Relaxed structures from a DFT study of these cases:
- an O vacancy with added H near the interface of HfO2 on Si(001)
- an O vacancy near the interface of HfO2 on Si(001)

They can include metastable forms and reference structures, such as a clean host or a free molecule. Learned potentials proposed many of the starting structures, and made any amorphous part.

A periodic cell (H5Hf39O89Si104, charge +1), relaxed in r2SCAN:
237
Lattice="10.8885 0 0 0 10.8885 0 -0.3885 -0.5417 31.6355" pbc="T T T"
O 1.315 9.333 0.158
O 1.193 4.135 0.26
Si 7.636 8.365 0.373
Si 0.154 10.471 0.406
Si 5.353 10.694 0.418
Si 2.405 3.059 0.528
Si 10.87 5.174 0.646
Si 7.441 3.163 0.722
Si 5.823 4.958 0.722
Si 2.383 8.204 0.673
Si 1.237 1.301 1.669
Si 9.319 9.46 1.684
Si 6.533 1.318 1.824
Si 9.303 4.005 1.909
Si 3.969 4.087 1.918
Si 6.695 6.779 1.886
Si 3.923 9.482 1.864
Si 1.139 6.729 1.96
Si 8.005 -0.039 3.096
Si 10.723 2.585 3.131
Si 2.549 -0.002 3.161
Si 5.277 8.106 3.213
Si 10.622 8.132 3.186
Si 5.213 2.635 3.264
Si 2.582 5.423 3.26
Si 8.051 5.451 3.278
Si 9.35 1.282 4.521
Si 1.187 3.996 4.516
Si 6.625 4.04 4.549
Si 1.152 9.503 4.499
Si 6.66 9.496 4.513
Si 3.872 1.295 4.612
Si 3.908 6.785 4.605
Si 9.38 6.783 4.639
Si 5.285 -0.063 5.903
Si 10.693 -0.06 5.9
Si 2.522 2.674 5.935
Si 7.999 2.666 5.882
Si 5.265 5.39 5.925
Si 10.753 5.378 5.912
Si 2.512 8.148 5.897
Si 7.982 8.145 5.927
Si 9.361 4.027 7.243
Si 1.156 1.306 7.264
Si 6.638 1.309 7.266
Si 3.901 4.034 7.292
Si 1.199 6.755 7.285
Si 6.624 6.766 7.262
Si 3.901 9.479 7.251
Si 9.348 9.482 7.293
Si 2.538 -0.049 8.596
Si 7.986 -0.048 8.65
Si 5.271 2.662 8.636
Si 10.703 2.675 8.617
Si 8.002 5.4 8.585
Si 5.244 8.105 8.611
Si 10.707 8.109 8.641
Si 2.557 5.403 8.659
Si 3.876 1.295 9.977
Si 9.361 1.325 9.991
Si 1.177 4.02 9.99
Si 6.653 4.056 9.955
Si 9.338 6.733 9.985
Si 3.922 6.765 10.02
Si 1.203 9.483 9.975
Si 6.593 9.458 9.977
Si 5.21 -0.084 11.332
Si 10.747 -0.03 11.329
Si 8.015 2.719 11.323
Si 5.295 5.378 11.345
Si 10.718 5.389 11.345
Si 7.938 8.072 11.325
Si 2.526 2.648 11.355
Si 2.552 8.139 11.36
Si 6.586 1.35 12.569
Si 9.34 9.466 12.572
Si 3.913 4.015 12.673
Si 9.398 4.026 12.743
Si 1.204 6.749 12.686
Si 1.193 1.305 12.778
Si 6.611 6.716 12.765
Si 3.877 9.477 12.789
Si 7.967 -0.007 13.815
Si 10.671 8.126 13.948
Si 5.225 2.607 14.022
Si 2.587 5.373 14.035
Si 8.052 5.387 14.112
Si 5.226 8.07 14.128
Si 2.544 -0.02 14.203
Si -0.119 2.705 14.163
Si 6.663 9.565 15.194
Si 9.25 1.279 15.277
Si 6.754 3.815 15.313
Si 9.448 6.761 15.424
Si 1.101 9.419 15.405
Si 1.305 4.08 15.529
Si 3.813 6.736 15.533
Si 3.955 1.35 15.595
H 5.892 4.753 16.234
Si 8.082 8.306 16.499
Si 1.94 7.629 16.638
Si 10.329 10.585 16.56
Si 0.319 5.857 16.719
Si 5.536 -0.003 16.761
Si 7.712 2.248 16.774
Si 3.035 3.14 16.92
Si 4.591 5.182 17.173
O 9.182 9.469 17.214
O 6.643 1.104 17.326
O 6.974 7.568 17.407
H 8.35 2.905 17.938
O 10.621 0.445 17.998
H 2.219 8.03 18.035
O 4.993 9.914 17.98
O -0.006 5.427 18.239
O 2.58 2.551 18.41
O 5.327 5.672 18.515
Hf 5.937 8.046 19.067
Hf 9.26 10.254 19.305
Hf 1.071 1.471 19.442
O 7.711 9.023 19.414
O 1.699 10.361 19.51
O 3.878 7.92 19.603
Hf 3.673 10.022 19.738
O 10.611 2.861 19.755
O 8.119 0.915 19.882
O 8.582 6.139 19.855
O 4.385 1.05 20.012
O 5.995 3.045 20.015
Hf 10.134 4.87 19.992
Hf 3.986 3.16 20.326
O 10.108 8.765 20.323
O 2.528 4.584 20.532
Hf 6.848 4.919 20.523
O 5.497 9.683 20.637
O 10.541 0.416 20.75
O 8.544 3.774 20.698
O 6.511 7.079 20.683
Hf 6.3 0.807 20.824
O 2.107 1.989 21.087
Hf 8.37 7.852 21.149
O 4.85 5.049 21.155
Hf 3.348 6.622 21.166
Hf 9.234 2.003 21.403
Hf 0.863 9.616 21.497
O 0.37 5.306 21.556
O 1.538 7.675 21.59
O 2.947 10.078 21.649
O 7.592 9.979 21.9
O 7.319 1.936 22.2
O 4.079 2.866 22.327
Hf 1.67 3.845 22.329
O 4.449 7.67 22.347
O 9.159 6.396 22.411
O 6.948 4.933 22.538
O -0.206 2.849 22.562
O 5.245 0.448 22.679
Hf 3.193 0.868 22.79
Hf 5.685 9.133 22.816
O 10.216 8.785 22.87
O 3.046 5.459 22.971
Hf 0.18 6.804 23.012
O 7.424 7.995 23.201
O 1.103 -0.195 23.259
Hf 5.037 4.555 23.291
O 9.264 0.777 23.374
O 2.046 2.287 23.707
Hf 8.629 9.783 23.723
Hf 7.874 6.048 24.035
Hf 0.217 1.508 24.112
Hf 6.775 1.506 24.118
O 0.871 5.069 24.074
O 1.651 7.758 24.361
O 3.31 -0.246 24.518
O 6.032 3.279 24.46
O 5.767 6.03 24.529
O 6.697 10.37 24.477
O 9.948 6.69 24.843
O 4.973 8.613 24.782
Hf 2.625 6.024 24.984
O 3.693 4.276 25.122
O 8.563 4.462 25.227
Hf 1.665 9.595 25.305
O 5.118 1.358 25.597
O 0.266 2.893 25.558
O 8.904 9.653 25.705
O 0.733 0.425 25.807
O 8.023 1.542 25.753
Hf 10.531 4.834 25.789
O 7.671 7.111 25.83
Hf 4.787 10.299 25.936
Hf 5.694 7.279 26.127
Hf 4.398 3.018 26.445
O 3.677 6.863 26.509
O 1.421 5.696 26.573
Hf 9.431 7.804 26.588
Hf 7.806 3.314 26.845
O 0.369 8.729 26.756
O 3.058 9.514 26.814
O 5.952 4.226 26.914
O 6.239 9.219 27.07
Hf 8.027 -0.113 27.312
Hf 0.489 1.854 27.38
O 2.52 2.725 27.36
O 9.782 3.409 27.365
O 9.896 6.02 27.519
O 9.827 0.528 27.879
O 4.504 0.345 27.958
O 7.088 1.713 27.995
O 6.149 6.755 28.123
Hf 2.363 6.707 28.155
O 8.908 8.931 28.219
O 1.443 0.25 28.565
O 3.695 5.312 28.694
Hf -0.059 9.752 28.712
O 4.752 2.972 28.77
O 7.84 4.334 28.752
Hf 3.132 9.962 28.849
Hf 5.88 4.913 28.899
Hf 10.099 4.652 29.03
O 1.648 8.499 29.031
O 0.54 3.007 29.102
O 6.949 -0.42 29.203
Hf 2.517 3.65 29.172
O 1.214 5.401 29.198
O 4.371 8.435 29.223
Hf 6.362 8.502 29.195
Hf 5.656 1.187 29.292
O 7.49 7.348 30.48
O 10.206 10.259 30.53
O 4.417 -0.048 30.637
O 2.788 2.424 30.733
O 5.357 4.864 30.807
H 7.255 2.289 30.872
O 9.769 5.127 30.923
H 2.647 6.988 31.151
O 6.081 9.003 31.559

A periodic cell (H5Hf39O89Si104, charge +1), relaxed in r2SCAN:
237
Lattice="10.8885 0 0 0 10.8885 0 -0.3885 -0.5417 31.6355" pbc="T T T"
O 1.316 9.352 0.149
O 1.191 4.152 0.25
Si 7.633 8.374 0.382
Si 0.15 10.484 0.406
Si 5.347 10.697 0.417
Si 2.398 3.072 0.537
Si 10.863 5.187 0.639
Si 7.431 3.176 0.724
Si 5.817 4.972 0.721
Si 2.376 8.219 0.68
Si 1.226 1.317 1.675
Si 9.313 9.478 1.69
Si 6.52 1.331 1.825
Si 9.295 4.023 1.909
Si 3.962 4.107 1.921
Si 6.684 6.793 1.892
Si 3.914 9.497 1.872
Si 1.126 6.746 1.96
Si 7.998 -0.019 3.101
Si 10.715 2.605 3.138
Si 2.542 0.017 3.17
Si 5.271 8.124 3.222
Si 10.615 8.151 3.194
Si 5.205 2.655 3.271
Si 2.573 5.444 3.264
Si 8.043 5.468 3.285
Si 9.34 1.305 4.531
Si 1.178 4.019 4.524
Si 1.144 9.524 4.511
Si 6.652 9.518 4.522
Si 3.863 1.318 4.623
Si 6.616 4.061 4.562
Si 3.898 6.806 4.615
Si 9.37 6.804 4.648
Si 5.279 -0.039 5.914
Si 10.685 -0.035 5.913
Si 2.512 2.701 5.947
Si 7.991 2.69 5.898
Si 5.255 5.416 5.941
Si 10.746 5.401 5.923
Si 2.505 8.171 5.912
Si 7.974 8.17 5.939
Si 1.145 1.336 7.278
Si 6.628 1.334 7.283
Si 3.888 4.062 7.31
Si 9.353 4.053 7.259
Si 1.19 6.779 7.301
Si 6.616 6.796 7.279
Si 3.895 9.504 7.266
Si 9.338 9.508 7.309
Si 2.534 -0.015 8.607
Si 10.693 2.703 8.641
Si 7.996 5.43 8.602
Si 5.239 8.137 8.634
Si 7.977 -0.021 8.672
Si 5.264 2.692 8.652
Si 2.543 5.429 8.685
Si 10.698 8.136 8.655
Si 3.869 1.328 9.996
Si 9.345 1.357 10.018
Si 1.159 4.05 10.024
Si 6.647 4.087 9.973
Si 3.921 6.79 10.04
Si 9.332 6.763 10.008
Si 1.196 9.517 9.978
Si 6.583 9.493 10.011
Si 10.744 -0.001 11.341
Si 5.208 -0.032 11.367
Si 2.524 2.682 11.38
Si 7.998 2.755 11.355
Si 5.295 5.404 11.373
Si 10.692 5.415 11.386
Si 7.929 8.095 11.352
Si 2.551 8.182 11.36
Si 6.557 1.419 12.627
Si 9.332 9.502 12.587
Si 3.919 4.035 12.708
Si 1.207 6.795 12.682
Si 1.183 1.336 12.793
Si 9.348 4.071 12.799
Si 6.614 6.736 12.803
Si 3.868 9.516 12.8
Si 7.971 0.049 13.822
Si 10.668 8.15 13.949
Si 2.615 5.449 14.028
Si 5.235 2.685 14.13
Si 5.209 8.099 14.13
Si 2.533 0.01 14.22
Si -0.132 2.739 14.169
Si 7.972 5.372 14.216
Si 6.663 9.596 15.17
Si 9.224 1.342 15.306
Si 9.463 6.762 15.416
Si 1.107 9.427 15.407
Si 1.328 4.131 15.478
Si 6.544 4.011 15.594
Si 3.889 6.726 15.58
Si 3.93 1.352 15.652
Si 8.102 8.327 16.442
Si 10.328 -0.273 16.534
Si 1.986 7.641 16.64
Si 0.353 5.88 16.717
Si 5.551 -0.006 16.776
Si 7.661 2.308 16.796
Si 3.131 3.302 16.813
Si 4.979 5.115 17.019
O 9.179 9.495 17.197
O 6.649 1.099 17.359
O 7.003 7.58 17.351
O 10.632 0.437 18.001
H 8.36 2.874 17.978
H 2.197 8.073 18.041
O 5.027 9.866 17.983
O 0.058 5.406 18.243
O 2.475 2.886 18.435
O 5.534 5.646 18.489
H 2.196 3.718 18.953
Hf 5.952 7.959 19.003
Hf 9.245 10.211 19.266
O 7.703 8.991 19.396
Hf 1.006 1.378 19.484
O 1.716 10.317 19.504
O 3.9 7.862 19.581
Hf 3.7 9.968 19.711
O -0.243 2.866 19.762
O 8.585 6.138 19.818
O 8.145 0.885 19.886
O 4.403 1.024 19.937
O 6.042 3.006 20.016
Hf 10.134 4.875 19.972
O 10.111 8.76 20.313
Hf 4.074 3.105 20.378
O 2.538 4.508 20.418
Hf 6.85 4.917 20.455
O 5.489 9.647 20.646
O 10.561 0.41 20.745
O 8.549 3.77 20.68
O 6.514 7.069 20.685
Hf 6.321 0.74 20.802
O 2.141 1.955 21.057
O 4.851 5.013 21.129
Hf 3.365 6.596 21.148
Hf 8.364 7.836 21.136
Hf 9.22 2.002 21.393
O 0.405 5.284 21.523
Hf 0.88 9.571 21.491
O 1.552 7.644 21.574
O 2.962 10.047 21.631
O 7.596 9.945 21.882
O 7.318 1.895 22.182
O 4.122 2.817 22.345
Hf 1.663 3.8 22.291
O 4.442 7.631 22.346
O 9.177 6.368 22.381
O 6.951 4.936 22.501
O -0.207 2.829 22.553
O 5.248 0.408 22.66
Hf 3.195 0.817 22.794
Hf 5.692 9.099 22.806
O 3.043 5.393 22.929
O 10.234 8.761 22.864
Hf 0.19 6.772 23.001
O 1.119 -0.216 23.236
O 7.44 7.969 23.191
Hf 5.069 4.532 23.284
O 9.273 0.75 23.356
O 2.046 2.265 23.675
Hf 8.639 9.757 23.714
Hf 7.883 6.021 24.012
Hf 0.223 1.478 24.101
Hf 6.775 1.479 24.103
O 0.873 5.035 24.052
O 1.665 7.723 24.344
O 6.088 3.272 24.441
O 3.312 -0.278 24.515
O 5.771 6.012 24.514
O 6.705 10.34 24.458
O 9.954 6.663 24.824
O 4.979 8.592 24.774
Hf 2.634 5.979 24.961
O 3.712 4.239 25.11
O 8.572 4.438 25.205
Hf 1.669 9.553 25.31
O 0.278 2.862 25.546
O 5.111 1.346 25.568
O 8.025 1.51 25.735
O 8.914 9.626 25.692
O 0.737 0.391 25.79
Hf 10.536 4.802 25.774
O 7.676 7.081 25.814
Hf 4.794 10.279 25.931
Hf 5.701 7.258 26.121
Hf 4.388 2.986 26.457
O 1.429 5.665 26.547
O 3.681 6.831 26.485
Hf 9.434 7.775 26.577
O 0.379 8.69 26.745
Hf 7.8 3.292 26.82
O 3.067 9.487 26.808
O 5.945 4.201 26.904
O 6.247 9.2 27.056
Hf 8.031 -0.137 27.301
O 9.777 3.379 27.344
Hf 0.489 1.826 27.373
O 2.516 2.701 27.36
O 9.9 5.99 27.499
O 4.506 0.331 27.943
O 9.831 0.499 27.867
O 7.086 1.691 27.973
Hf 2.362 6.684 28.134
O 6.155 6.737 28.117
O 8.915 8.904 28.208
O 1.444 0.226 28.552
O 7.841 4.313 28.73
O 3.692 5.29 28.678
Hf -0.058 9.728 28.718
O 4.753 2.951 28.768
Hf 3.138 9.942 28.85
Hf 5.879 4.893 28.892
Hf 10.088 4.626 29.018
O 1.653 8.478 29.02
O 0.531 2.984 29.09
O 6.955 -0.439 29.19
Hf 2.505 3.635 29.174
O 1.209 5.381 29.173
O 4.377 8.418 29.211
Hf 6.369 8.484 29.198
Hf 5.662 1.168 29.286
O 7.494 7.351 30.489
O 10.203 10.259 30.522
O 4.414 -0.06 30.62
O 2.779 2.424 30.739
O 5.363 4.869 30.797
H 7.236 2.298 30.87
O 9.769 5.123 30.903
H 2.642 7 31.159
O 6.075 9.006 31.553

A periodic cell (H5Hf39O89Si104, net moment 1 μB), relaxed in r2SCAN:
237
Lattice="10.8885 0 0 0 10.8885 0 -0.3885 -0.5417 31.6355" pbc="T T T"
O 1.242 9.269 0.144
O 1.151 4.081 0.252
Si 7.587 8.319 0.364
Si 0.122 10.447 0.403
Si 5.306 10.653 0.414
Si 2.387 3.029 0.513
Si 7.39 3.127 0.72
Si 5.778 4.927 0.717
Si 10.851 5.141 0.653
Si 2.33 8.164 0.671
Si 1.211 1.264 1.663
Si 9.271 9.425 1.664
Si 6.485 1.275 1.816
Si 9.261 3.97 1.893
Si 3.928 4.053 1.921
Si 6.648 6.739 1.887
Si 3.869 9.442 1.858
Si 1.105 6.687 1.975
Si 10.674 2.538 3.116
Si 7.951 10.797 3.088
Si 2.498 -0.049 3.164
Si 5.22 8.059 3.209
Si 10.565 8.088 3.177
Si 5.16 2.586 3.261
Si 2.534 5.372 3.272
Si 7.999 5.401 3.275
Si 9.296 1.234 4.51
Si 1.127 3.943 4.514
Si 6.569 3.988 4.548
Si 6.601 9.445 4.509
Si 1.093 9.453 4.497
Si 3.818 1.245 4.613
Si 3.855 6.736 4.61
Si 9.323 6.735 4.635
Si 2.454 2.614 5.932
Si 7.938 2.607 5.878
Si 5.2 5.33 5.927
Si 10.688 5.321 5.909
Si 2.447 8.09 5.897
Si 7.914 8.087 5.925
Si 5.223 10.767 5.903
Si 10.627 10.773 5.897
Si 9.293 3.968 7.242
Si 1.088 1.247 7.264
Si 6.572 1.25 7.265
Si 3.825 3.971 7.29
Si 1.132 6.693 7.284
Si 6.555 6.705 7.263
Si 3.835 9.416 7.251
Si 9.279 9.425 7.29
Si 2.465 -0.119 8.59
Si 7.911 -0.112 8.649
Si 5.192 2.595 8.629
Si 10.627 2.609 8.618
Si 7.923 5.331 8.584
Si 5.169 8.036 8.614
Si 10.631 8.041 8.634
Si 2.473 5.329 8.662
Si 3.801 1.22 9.971
Si 9.279 1.262 9.993
Si 1.083 3.954 10.003
Si 6.566 3.986 9.952
Si 3.844 6.684 10.016
Si 9.257 6.667 9.978
Si 1.127 9.41 9.966
Si 6.518 9.39 9.978
Si 5.132 -0.16 11.326
Si 10.663 -0.108 11.313
Si 2.446 2.57 11.339
Si 7.915 2.643 11.319
Si 5.211 5.301 11.348
Si 2.461 8.046 11.341
Si 7.862 8 11.322
Si 10.595 5.312 11.352
Si 6.5 1.267 12.576
Si 9.262 9.394 12.572
Si 3.838 3.912 12.664
Si 1.089 6.676 12.669
Si 1.102 1.225 12.752
Si 9.241 3.974 12.76
Si 6.539 6.644 12.763
Si 3.799 9.371 12.756
Si 7.89 -0.092 13.8
Si 10.572 8.046 13.94
Si 5.164 2.537 14.017
Si 2.474 5.277 13.957
Si 2.451 -0.149 14.131
Si 10.634 2.624 14.094
Si 5.144 7.981 14.112
Si 7.88 5.296 14.18
Si 6.601 9.474 15.197
Si 9.143 1.227 15.259
Si 1.165 3.981 15.425
Si 9.348 6.689 15.425
Si 1.029 9.325 15.381
Si 3.853 1.194 15.486
Si 6.448 3.873 15.476
Si 3.751 6.568 15.457
Si 8.05 8.269 16.525
Si 10.293 10.558 16.507
Si 4.565 4.679 16.616
Si 0.27 5.788 16.636
Si 1.916 7.518 16.571
Si 5.492 -0.018 16.692
Si 7.607 2.259 16.705
Si 2.897 2.976 16.678
O 9.157 9.458 17.231
O 6.563 1.096 17.301
O 6.966 7.573 17.535
O -0.217 0.439 17.943
H 8.299 2.864 17.875
H 2.209 7.898 17.978
O 4.989 9.95 17.986
O 0.002 5.386 18.187
O 2.583 2.575 18.3
O 4.75 4.941 18.351
H 4.231 5.73 18.575
Hf 6.042 8.3 19.138
Hf 9.358 10.328 19.292
Hf 1.134 1.522 19.362
O 7.812 9.125 19.49
O 1.757 10.408 19.497
O 3.991 7.944 19.591
O -0.232 2.871 19.737
Hf 3.723 10.129 19.712
O 8.187 0.967 19.906
O 8.7 6.178 19.913
O 4.414 1.158 19.98
Hf 10.241 4.889 19.967
O 6.103 3.08 20.127
Hf 4.049 3.301 20.163
O 10.188 8.815 20.319
O 2.599 4.695 20.494
Hf 6.995 4.968 20.63
O 6.606 7.116 20.626
O 5.561 9.829 20.639
O 10.614 0.453 20.739
O 8.659 3.818 20.745
Hf 6.355 0.992 20.819
O 2.149 2.072 21.022
O 4.943 5.162 21.09
Hf 3.417 6.729 21.192
Hf 8.471 7.902 21.164
Hf 9.335 2.034 21.414
Hf 0.927 9.677 21.487
O 0.45 5.357 21.552
O 1.604 7.741 21.597
O 3.012 10.151 21.634
O 7.65 10.038 21.949
O 7.431 2.006 22.246
O 4.068 3.011 22.231
Hf 1.782 3.892 22.289
O 4.553 7.769 22.338
O -0.099 2.896 22.549
O 9.217 6.429 22.45
O 7.013 4.954 22.595
O 5.312 0.59 22.673
Hf 3.271 0.963 22.733
Hf 5.772 9.246 22.829
O 10.265 8.823 22.86
O 3.111 5.549 22.964
Hf 0.246 6.84 23.01
O 7.483 8.041 23.211
O 1.165 -0.148 23.258
Hf 5.058 4.622 23.267
O 9.369 0.821 23.391
O 2.141 2.345 23.698
Hf 8.703 9.839 23.727
Hf 0.308 1.575 24.108
Hf 6.836 1.568 24.143
O 0.936 5.124 24.083
Hf 7.941 6.106 24.076
O 5.96 3.293 24.435
O 1.705 7.816 24.351
O 3.395 -0.172 24.484
O 5.831 6.068 24.536
O 6.742 10.437 24.471
O 5.043 8.665 24.78
O 10.011 6.735 24.858
Hf 2.668 6.09 24.998
O 3.732 4.354 25.109
O 8.614 4.503 25.266
Hf 1.728 9.666 25.27
O 0.333 2.953 25.558
O 5.215 1.391 25.674
O 8.917 9.697 25.72
O 0.813 0.493 25.804
O 8.072 1.598 25.777
Hf -0.289 4.891 25.803
O 7.734 7.163 25.852
Hf 4.827 10.341 25.943
Hf 5.751 7.326 26.121
Hf 4.471 3.084 26.411
O 3.736 6.933 26.506
O 1.485 5.765 26.598
Hf 9.504 7.856 26.596
O 0.41 8.818 26.717
O 3.089 9.58 26.794
Hf 7.896 3.341 26.907
O 6.04 4.241 26.923
O 6.267 9.241 27.088
Hf 8.077 -0.098 27.346
O 2.597 2.758 27.345
Hf 0.559 1.903 27.377
O 9.874 3.47 27.386
O 9.964 6.077 27.541
O 9.882 0.582 27.87
O 4.562 0.34 27.984
O 7.168 1.723 28.052
O 6.191 6.769 28.113
Hf 2.49 6.771 28.19
O 8.979 8.98 28.226
O 1.495 0.301 28.571
O 3.789 5.317 28.645
Hf -0.016 9.803 28.715
O 4.82 2.978 28.772
O 7.905 4.355 28.782
Hf 3.153 10.006 28.85
Hf 5.951 4.93 28.917
Hf 10.224 4.711 29.047
O 1.657 8.547 29.022
O 0.635 3.053 29.098
O 4.298 8.354 29.143
O 6.971 -0.439 29.231
Hf 2.615 3.67 29.167
O 1.324 5.444 29.222
Hf 6.307 8.501 29.204
Hf 5.712 1.195 29.315
O 7.429 7.309 30.462
O 10.222 10.294 30.525
O 4.397 -0.104 30.608
O 2.81 2.429 30.733
O 5.328 4.848 30.801
H 7.211 2.259 30.865
O 9.803 5.15 30.922
H 2.6 6.954 31.148
O 6.018 8.95 31.537

A periodic cell (H5Hf39O89Si104, net moment 1 μB), relaxed in r2SCAN:
237
Lattice="10.8885 0 0 0 10.8885 0 -0.3885 -0.5417 31.6355" pbc="T T T"
O 1.259 9.299 0.152
O 1.157 4.105 0.265
Si 7.603 8.343 0.375
Si 0.128 10.467 0.398
Si 5.32 10.672 0.417
Si 2.39 3.052 0.522
Si 7.401 3.154 0.72
Si 5.787 4.951 0.723
Si 10.855 5.167 0.652
Si 2.343 8.188 0.671
Si 1.212 1.289 1.661
Si 9.283 9.453 1.669
Si 6.493 1.303 1.815
Si 9.266 3.999 1.894
Si 3.934 4.082 1.923
Si 6.656 6.766 1.89
Si 3.878 9.47 1.858
Si 1.11 6.716 1.97
Si 10.682 2.57 3.113
Si 7.961 10.832 3.086
Si 2.505 -0.019 3.158
Si 5.229 8.092 3.206
Si 10.575 8.119 3.176
Si 5.169 2.617 3.257
Si 2.541 5.406 3.267
Si 8.008 5.431 3.275
Si 9.302 1.271 4.505
Si 1.133 3.979 4.507
Si 6.575 4.023 4.542
Si 1.101 9.488 4.491
Si 6.609 9.483 4.503
Si 3.824 1.279 4.604
Si 3.859 6.776 4.601
Si 9.331 6.77 4.63
Si 5.231 -0.082 5.894
Si 10.635 -0.077 5.886
Si 7.946 2.647 5.872
Si 2.462 2.651 5.921
Si 5.206 5.373 5.91
Si 10.697 5.359 5.903
Si 2.454 8.13 5.89
Si 7.923 8.126 5.915
Si 9.3 4.008 7.234
Si 6.561 6.745 7.247
Si 3.841 9.459 7.24
Si 1.093 1.287 7.25
Si 6.578 1.294 7.254
Si 3.831 4.02 7.269
Si 1.137 6.736 7.275
Si 9.285 9.467 7.277
Si 2.472 -0.07 8.578
Si 7.918 -0.068 8.637
Si 10.635 2.649 8.608
Si 5.202 2.655 8.607
Si 2.478 5.37 8.648
Si 7.93 5.377 8.571
Si 5.176 8.077 8.596
Si 10.635 8.088 8.623
Si 3.803 1.296 9.939
Si 6.579 4.034 9.942
Si 9.286 1.305 9.983
Si 1.085 4.001 9.99
Si 3.852 6.725 9.995
Si 9.256 6.718 9.965
Si 6.521 9.436 9.956
Si 1.13 9.46 9.951
Si 5.138 -0.082 11.276
Si 10.671 -0.059 11.309
Si 2.45 2.627 11.331
Si 7.928 2.692 11.314
Si 5.222 5.351 11.336
Si 10.594 5.358 11.339
Si 7.86 8.05 11.31
Si 2.468 8.09 11.314
Si 6.507 1.316 12.557
Si 1.108 6.713 12.646
Si 9.268 9.433 12.561
Si 1.105 1.288 12.747
Si 3.856 3.959 12.654
Si 3.797 9.459 12.682
Si 9.248 4.023 12.765
Si 6.543 6.695 12.756
Si 7.91 -0.032 13.802
Si 10.575 8.072 13.934
Si 5.17 2.563 14.012
Si 2.494 5.335 13.955
Si 5.161 8.12 14.027
Si 2.448 -0.107 14.109
Si 10.662 2.691 14.116
Si 7.876 5.34 14.191
Si 6.617 9.532 15.19
Si 9.164 1.282 15.269
Si 3.603 6.906 15.287
Si 9.356 6.717 15.434
Si 0.994 9.398 15.361
Si 3.848 1.217 15.473
Si 6.476 3.867 15.473
Si 1.214 4.044 15.457
H 4.372 5.883 16.411
Si 8.034 8.29 16.529
Si 10.266 10.595 16.53
Si 1.857 7.648 16.605
Si 5.487 0.005 16.711
Si 7.621 2.273 16.714
Si 2.897 2.953 16.73
Si 0.284 5.837 16.683
Si 4.762 4.407 16.989
O 9.134 9.478 17.223
O 6.568 1.118 17.299
O 6.937 7.584 17.504
H 8.292 2.892 17.889
O 10.654 0.425 17.973
H 2.259 8.026 17.981
O 4.986 9.959 17.98
O 0.025 5.406 18.219
O 2.533 2.494 18.302
O 4.996 4.487 18.589
Hf 6.016 8.267 19.147
Hf 9.352 10.297 19.328
Hf 1.13 1.478 19.42
O 7.806 9.085 19.486
O 1.748 10.36 19.516
O 3.974 7.964 19.598
O -0.227 2.848 19.749
Hf 3.723 10.115 19.737
O 8.198 0.94 19.932
O 8.696 6.129 19.908
O 4.435 1.137 19.985
Hf 10.249 4.854 20
Hf 4.107 3.283 20.155
O 6.154 2.974 20.35
O 10.18 8.773 20.34
O 2.617 4.635 20.52
Hf 6.978 4.9 20.623
O 6.593 7.062 20.595
O 5.564 9.787 20.646
O 10.613 0.411 20.768
O 8.673 3.787 20.782
Hf 6.377 0.942 20.88
O 2.144 2.007 21.068
O 4.955 5.125 21.156
Hf 3.441 6.67 21.158
Hf 8.459 7.839 21.151
Hf 9.351 2.001 21.453
Hf 0.94 9.633 21.513
O 0.47 5.315 21.567
O 1.619 7.701 21.596
O 3.024 10.125 21.652
O 7.645 10.015 21.96
O 7.486 1.934 22.322
O 4.049 2.99 22.28
Hf 1.818 3.852 22.316
O 4.56 7.729 22.323
O 9.236 6.399 22.446
O -0.08 2.861 22.575
O 7.026 4.929 22.601
O 5.316 0.556 22.702
Hf 3.276 0.945 22.752
Hf 5.764 9.2 22.84
O 10.291 8.791 22.885
O 3.118 5.537 22.974
Hf 0.265 6.807 23.013
O 7.479 7.995 23.19
O 1.19 -0.185 23.284
Hf 5.065 4.591 23.277
O 9.423 0.753 23.404
O 2.153 2.309 23.743
Hf 8.71 9.8 23.725
Hf 0.323 1.538 24.133
O 0.95 5.095 24.098
Hf 7.95 6.074 24.071
Hf 6.827 1.533 24.182
O 1.715 7.792 24.359
O 3.408 -0.212 24.503
O 5.969 3.269 24.474
O 5.843 6.037 24.549
O 6.75 10.397 24.496
O 5.046 8.625 24.788
O 10.021 6.706 24.861
Hf 2.68 6.071 24.999
O 3.732 4.33 25.117
O 8.623 4.479 25.275
Hf 1.74 9.641 25.275
O 0.334 2.926 25.578
O 5.211 1.358 25.69
O 8.936 9.675 25.724
O 0.834 0.466 25.832
O 8.09 1.573 25.788
Hf -0.28 4.866 25.807
O 7.744 7.146 25.845
Hf 4.837 10.306 25.953
Hf 5.763 7.291 26.128
Hf 4.48 3.065 26.409
O 3.746 6.905 26.518
O 1.49 5.745 26.604
Hf 9.513 7.834 26.594
O 0.424 8.787 26.736
O 3.1 9.545 26.813
Hf 7.9 3.326 26.91
O 6.041 4.228 26.934
O 6.282 9.215 27.097
Hf 8.089 -0.117 27.342
Hf 0.566 1.883 27.391
O 2.606 2.74 27.355
O 9.873 3.446 27.401
O 9.969 6.054 27.546
O 9.891 0.558 27.877
O 4.57 0.321 27.99
O 7.172 1.709 28.049
O 6.207 6.751 28.125
Hf 2.48 6.751 28.183
O 8.986 8.956 28.229
O 1.503 0.28 28.59
O 3.788 5.31 28.658
Hf -0.007 9.779 28.715
O 4.825 2.968 28.793
O 7.908 4.34 28.791
Hf 5.953 4.915 28.921
Hf 3.164 9.984 28.855
Hf 10.223 4.694 29.05
O 1.67 8.524 29.038
O 0.64 3.037 29.111
O 6.986 -0.447 29.236
Hf 2.619 3.66 29.168
O 1.323 5.428 29.228
O 4.332 8.361 29.178
Hf 6.333 8.493 29.2
Hf 5.718 1.181 29.31
O 7.457 7.326 30.481
O 10.217 10.293 30.522
O 4.407 -0.088 30.619
O 2.816 2.438 30.75
O 5.337 4.87 30.81
H 7.227 2.285 30.87
O 9.802 5.163 30.922
H 2.614 6.971 31.155
O 6.037 8.971 31.559
